Relaxed surfaces of CdMgGe2N4 (Pc)

Miller indices refer to the conventional cell with roughly a = 5.3 Å, b = 6.7 Å, c = 5.5 Å, beta = 89.8°. A slab's termination, or an adsorbate's site, needn't be the most stable one. Unless it was free, the lattice is the bulk crystal's, which may come from another functional.

A (010) slab (4 Cd, 8 Ge, 4 Mg and 16 N atoms), relaxed in r2SCAN+rVV10:
32
Lattice="5.2566 0 0 0.0152 5.5055 0 0 0 26.327" pbc="T T F"
N 3.066 4.971 7.145
Cd 5.245 5.014 7.182
N 0.822 2.947 7.362
Ge 2.551 3.358 7.595
Mg 2.672 0.46 8.913
Ge 0.047 2.316 8.91
N 3.436 2.363 8.851
N 0.598 0.569 9.115
N 0.629 3.331 10.364
Ge 0.042 5.08 10.573
Mg 2.701 3.19 10.67
N 3.441 5.143 10.751
N 0.827 0.214 12.094
Ge 2.658 0.339 12.291
Cd 0.061 2.316 12.273
N 3.081 2.161 12.457
N 3.089 4.914 13.87
Ge 2.666 3.092 14.036
Cd 0.069 5.069 14.054
N 0.834 2.966 14.233
N 3.433 2.39 15.576
Mg 2.693 0.437 15.657
Ge 0.034 2.328 15.754
N 0.621 0.579 15.963
N 0.605 3.322 17.212
Mg 2.679 3.213 17.414
Ge 0.055 5.069 17.417
N 3.444 5.115 17.476
Ge 2.544 0.605 18.732
N 0.814 0.194 18.965
Cd 5.238 2.262 19.145
N 3.058 2.218 19.182

A (001) slab (4 Cd, 8 Ge, 4 Mg and 16 N atoms), relaxed in r2SCAN+rVV10 with the first 16 atoms held:
32
Lattice="5.2566 0 0 0 6.6882 0 0 0 23.8222" pbc="T T F"
N 3.062 2.629 9.943
Cd 0.025 2.462 10.082
Ge 0.014 5.871 10.11
N 3.417 5.721 10.167
N 0.816 4.374 10.76
Ge 2.641 4.193 10.88
Mg 2.672 0.828 10.973
N 0.601 0.604 11.127
N 3.07 4.059 12.695
Cd 0.033 4.226 12.835
Ge 0.022 0.817 12.862
N 3.425 0.967 12.92
N 0.824 2.314 13.513
Ge 2.649 2.495 13.633
Mg 2.679 5.86 13.726
N 0.609 6.085 13.879
N 3.056 4.143 7.172
Cd 5.197 4.255 7.16
N 3.429 0.982 7.524
Ge 5.174 0.915 7.66
N 0.853 2.4 7.881
Ge 2.702 2.62 8.037
Mg 2.684 5.852 8.139
N 0.631 6.088 8.333
N 3.11 2.627 15.483
Cd 0.074 2.421 15.74
N 3.47 5.773 15.716
Ge 0.111 5.978 15.726
Ge 2.568 4.262 16.07
N 0.84 4.374 16.289
Mg 2.602 0.828 16.478
N 0.637 0.639 16.759

A (010) slab (6 Cd, 12 Ge, 6 Mg and 24 N atoms), relaxed in r2SCAN+rVV10 with the first 22 atoms held:
48
Lattice="5.2566 0 0 0.0152 5.5055 0 0 0 33.0152" pbc="T T F"
Ge 2.641 0.358 12.315
Cd 0.033 2.313 12.282
N 3.07 2.173 12.449
N 3.077 4.926 13.878
Ge 2.649 3.111 14.012
Cd 0.04 5.065 14.045
N 0.824 2.99 14.194
N 3.425 2.397 15.541
Mg 2.672 0.451 15.679
Ge 0.022 2.34 15.691
N 0.601 0.604 15.904
N 0.609 3.357 17.111
Mg 2.679 3.204 17.336
Ge 0.029 5.092 17.324
N 3.432 5.15 17.474
N 0.816 0.237 18.822
Ge 2.641 0.358 19.003
Cd 0.033 2.313 18.97
N 3.07 2.173 19.137
N 3.077 4.926 20.566
Ge 2.649 3.111 20.7
Cd 0.04 5.065 20.734
N 3.048 4.981 7.156
Cd 5.228 5.022 7.192
N 0.805 2.954 7.37
Ge 2.534 3.366 7.601
Mg 2.655 0.468 8.927
Ge 0.03 2.323 8.917
N 3.419 2.371 8.857
N 0.58 0.576 9.124
N 0.609 3.337 10.373
Ge 0.024 5.087 10.582
Mg 2.681 3.205 10.67
N 3.425 5.154 10.77
N 0.814 0.222 12.101
N 0.822 2.975 20.914
N 3.417 2.402 22.245
Mg 2.673 0.452 22.345
Ge 0.017 2.334 22.433
N 0.601 0.584 22.642
N 0.587 3.329 23.892
Mg 2.663 3.221 24.088
Ge 0.038 5.076 24.098
N 3.427 5.123 24.158
Ge 2.527 0.613 25.414
N 0.797 0.202 25.646
Cd 5.22 2.269 25.824
N 3.041 2.228 25.859

A (001) slab (6 Cd, 12 Ge, 6 Mg and 24 N atoms), relaxed in r2SCAN+rVV10 with the first 21 atoms held:
48
Lattice="5.2566 0 0 0 6.6882 0 0 0 29.3277" pbc="T T F"
Mg 2.672 0.828 10.973
N 0.601 0.604 11.127
N 3.07 4.059 12.695
Cd 0.033 4.226 12.835
Ge 0.022 0.817 12.862
N 3.425 0.967 12.92
N 0.824 2.314 13.513
Ge 2.649 2.495 13.633
Mg 2.679 5.86 13.726
N 0.609 6.085 13.879
N 3.077 2.629 15.448
Cd 0.04 2.462 15.588
Ge 0.029 5.871 15.615
N 3.432 5.721 15.672
N 0.832 4.374 16.266
Ge 2.657 4.193 16.386
Mg 2.687 0.828 16.479
N 0.617 0.604 16.632
N 3.085 4.059 18.201
Cd 0.048 4.226 18.341
Ge 0.037 0.817 18.368
N 3.047 4.137 7.178
Cd 5.187 4.25 7.156
N 3.418 0.974 7.513
Ge 5.162 0.908 7.663
N 0.841 2.392 7.876
Ge 2.69 2.607 8.03
Mg 2.673 5.849 8.136
N 0.622 6.081 8.331
N 3.042 2.605 9.94
Cd 0.022 2.491 10.08
Ge 0.004 5.856 10.11
N 3.417 5.729 10.166
N 0.828 4.375 10.749
Ge 2.662 4.179 10.858
N 3.433 0.971 18.41
N 0.816 2.317 19.055
Ge 2.636 2.481 19.105
Mg 2.678 5.896 19.175
N 0.602 6.077 19.407
N 3.096 2.625 20.959
N 3.453 5.776 21.192
Ge 0.093 5.973 21.245
Cd 0.05 2.421 21.277
Ge 2.55 4.262 21.534
N 0.828 4.371 21.803
Mg 2.579 0.827 21.966
N 0.62 0.634 22.276
